Relaxed structures: F-43m ScPtSb(110) on Fm-3m KCl(100)

2 cells of ScPtSb(110) on 3 of KCl(100), with [1-10] along [011]; the film is strained by +4.4% and −1.6% in the plane and −1.4% along its normal. The learned potential PET-MAD placed the film on the substrate, for up to three pairs of terminations. DFT then relaxed up to 6 Å on each side of the interface, with the rest of the substrate held and the rest of the film rigid, and the same atoms of each slab alone.

The interface (18 Cl, 18 K, 20 Pt, 20 Sb and 20 Sc atoms), relaxed in r2SCAN+rVV10:
96
Lattice="4.4126 0 0 0 13.2377 0 0 0 53.76" pbc="T T F"
Cl 4.41 0.002 7.418
K 2.205 2.208 7.444
Cl 4.41 4.414 7.418
K 2.205 6.621 7.444
Cl 4.41 8.827 7.418
K 2.205 11.033 7.444
K 0.007 0.005 10.536
Cl 2.209 2.209 10.536
K 0.007 4.418 10.536
Cl 2.209 6.622 10.536
K 0.007 8.83 10.536
Cl 2.209 11.035 10.536
Cl 0 0 13.66
K 2.206 2.206 13.66
Cl 0 4.413 13.66
K 2.206 6.619 13.66
Cl 0 8.825 13.66
K 2.206 11.031 13.66
K 0 0 16.781
Cl 2.206 2.206 16.781
K 0 4.413 16.781
Cl 2.206 6.619 16.781
K 0 8.825 16.781
Cl 2.206 11.031 16.781
K 2.23 6.629 19.7
Cl 0.021 4.337 19.873
Cl 0.022 8.866 19.911
K 2.227 2.225 20.017
K 2.228 10.967 20.101
Cl 0.021 13.236 20.299
Cl 2.243 6.579 22.519
K 0.037 4.709 23.055
K 0.038 8.392 23.325
K 0.051 0.064 23.548
Cl 2.244 2.704 23.648
Cl 2.246 10.518 23.66
Sb 2.258 6.689 26.137
Sc 2.257 3.337 26.198
Sc 2.258 10.036 26.239
Sb 2.259 0.002 26.288
Pt 0.051 4.963 26.428
Pt 0.052 11.581 26.56
Sc 0.053 6.618 28.432
Sc 0.053 0.046 28.5
Pt 2.259 1.719 28.492
Sb 0.053 3.276 28.452
Pt 2.26 8.287 28.486
Sb 0.053 9.835 28.491
Sc 2.26 3.321 30.673
Pt 0.054 4.947 30.67
Sb 2.26 6.606 30.662
Sc 2.26 9.924 30.672
Pt 0.054 11.558 30.685
Sb 2.26 13.231 30.674
Pt 2.261 1.638 32.878
Sb 0.055 3.293 32.878
Sc 0.055 6.602 32.878
Pt 2.261 8.257 32.878
Sb 0.055 9.912 32.878
Sc 0.055 13.221 32.878
Sc 2.261 3.293 35.089
Pt 0.055 4.948 35.089
Sb 2.261 6.602 35.089
Sc 2.261 9.912 35.089
Pt 0.055 11.566 35.089
Sb 2.261 13.221 35.089
Pt 2.261 1.638 37.3
Sb 0.055 3.293 37.3
Sc 0.055 6.602 37.3
Pt 2.261 8.257 37.3
Sb 0.055 9.912 37.3
Sc 0.055 13.221 37.3
Sc 2.261 3.293 39.511
Pt 0.055 4.948 39.511
Sb 2.261 6.602 39.511
Sc 2.261 9.912 39.511
Pt 0.055 11.566 39.511
Sb 2.261 13.221 39.511
Pt 2.261 1.638 41.721
Sb 0.055 3.293 41.721
Sc 0.055 6.602 41.721
Pt 2.261 8.257 41.721
Sb 0.055 9.912 41.721
Sc 0.055 13.221 41.721
Sc 2.263 3.325 43.95
Pt 0.054 4.96 43.939
Sb 2.261 6.581 43.915
Sc 2.263 9.944 43.95
Pt 0.054 11.579 43.939
Sb 2.261 13.2 43.915
Pt 2.264 1.695 45.941
Pt 2.264 8.314 45.941
Sc 0.056 0.066 46.049
Sc 0.056 6.685 46.049
Sb 0.054 3.358 46.322
Sb 0.054 9.977 46.322

The strained slab of F-43m ScPtSb(110) alone (20 Pt, 20 Sb and 20 Sc atoms), relaxed in r2SCAN+rVV10:
60
Lattice="4.4126 0 0 0 13.2377 0 0 0 33.6" pbc="T T F"
Sb 2.267 0.07 6.702
Sb 2.267 6.689 6.702
Sc 2.267 3.385 6.943
Sc 2.267 10.004 6.943
Pt 0.061 4.977 7.084
Pt 0.061 11.596 7.084
Sc 0.061 0.024 9.037
Sc 0.061 6.643 9.037
Pt 2.267 1.697 9.082
Sb 0.061 3.27 9.086
Pt 2.267 8.316 9.082
Sb 0.061 9.889 9.086
Sc 2.267 3.313 11.279
Pt 0.061 4.949 11.281
Sb 2.267 6.61 11.261
Sc 2.267 9.932 11.279
Pt 0.061 11.568 11.281
Sb 2.267 13.229 11.261
Pt 2.267 1.64 13.479
Sb 0.061 3.295 13.479
Sc 0.061 6.604 13.479
Pt 2.267 8.259 13.479
Sb 0.061 9.913 13.479
Sc 0.061 13.223 13.479
Sc 2.267 3.295 15.69
Pt 0.061 4.949 15.69
Sb 2.267 6.604 15.69
Sc 2.267 9.913 15.69
Pt 0.061 11.568 15.69
Sb 2.267 13.223 15.69
Pt 2.267 1.64 17.901
Sb 0.061 3.295 17.901
Sc 0.061 6.604 17.901
Pt 2.267 8.259 17.901
Sb 0.061 9.913 17.901
Sc 0.061 13.223 17.901
Sc 2.267 3.295 20.111
Pt 0.061 4.949 20.111
Sb 2.267 6.604 20.111
Sc 2.267 9.913 20.111
Pt 0.061 11.568 20.111
Sb 2.267 13.223 20.111
Pt 2.267 1.64 22.322
Sb 0.061 3.295 22.322
Sc 0.061 6.604 22.322
Pt 2.267 8.259 22.322
Sb 0.061 9.913 22.322
Sc 0.061 13.223 22.322
Pt 0.06 4.961 24.54
Sb 2.267 6.583 24.516
Pt 0.06 11.58 24.54
Sb 2.267 13.201 24.516
Sc 2.269 3.326 24.55
Sc 2.269 9.945 24.55
Pt 2.27 1.697 26.542
Pt 2.27 8.316 26.542
Sc 0.062 0.068 26.65
Sc 0.062 6.687 26.65
Sb 0.06 3.36 26.923
Sb 0.06 9.979 26.923
